Relaxed point defects in CaRh3Ge2 (Imma)

Each is one defect in a periodic cell, named by the atoms that it adds and removes. Nearby atoms may have rearranged, and its site needn't be the most stable one. Unless it was free, the lattice is the bulk crystal's, which may come from another functional.

One Ca vacancy (Ca7Ge16Rh24), relaxed in r2SCAN:
47
Lattice="7.3273 0 5.6629 -7.3273 0 5.6629 0 -9.7901 0" pbc="T T T"
Ge 0 -8.722 1.429
Ge 0 -5.963 1.429
Ca 0 -2.448 1.481
Rh -1.673 -4.856 2.818
Rh 1.673 -4.856 2.818
Rh -1.673 -0.039 2.818
Rh 1.673 -0.039 2.818
Ge -3.692 -4.259 4.143
Ge 3.692 -4.259 4.143
Ge -3.692 -0.636 4.143
Ge 3.692 -0.636 4.143
Ca -3.237 -7.343 4.292
Ca 3.237 -7.343 4.292
Ge 0 -3.924 4.334
Rh -5.324 -2.448 4.25
Rh -2.022 -2.448 4.255
Rh 2.022 -2.448 4.255
Rh 5.324 -2.448 4.25
Ge 0 -0.971 4.334
Rh -5.536 -9.784 5.667
Rh 5.536 -9.784 5.667
Rh -5.536 -4.901 5.667
Rh 5.536 -4.901 5.667
Rh -1.839 -4.839 5.688
Rh 1.839 -4.839 5.688
Rh -1.839 -0.056 5.688
Rh 1.839 -0.056 5.688
Ge 0 -8.739 6.892
Ge 0 -5.946 6.892
Rh -5.268 -7.343 7.022
Rh 5.268 -7.343 7.022
Ca -3.678 -2.448 7.021
Ca 3.678 -2.448 7.021
Rh -2.044 -7.343 7.106
Rh 2.044 -7.343 7.106
Ca 0 -2.448 7.142
Ge -3.663 -9.158 7.19
Ge 3.663 -9.158 7.19
Ge -3.663 -5.527 7.19
Ge 3.663 -5.527 7.19
Rh -1.626 -4.896 8.48
Rh 1.626 -4.896 8.48
Rh -1.626 0.001 8.48
Rh 1.626 0.001 8.48
Ca 0 -7.343 9.848
Ge 0 -3.909 9.997
Ge 0 -0.986 9.997
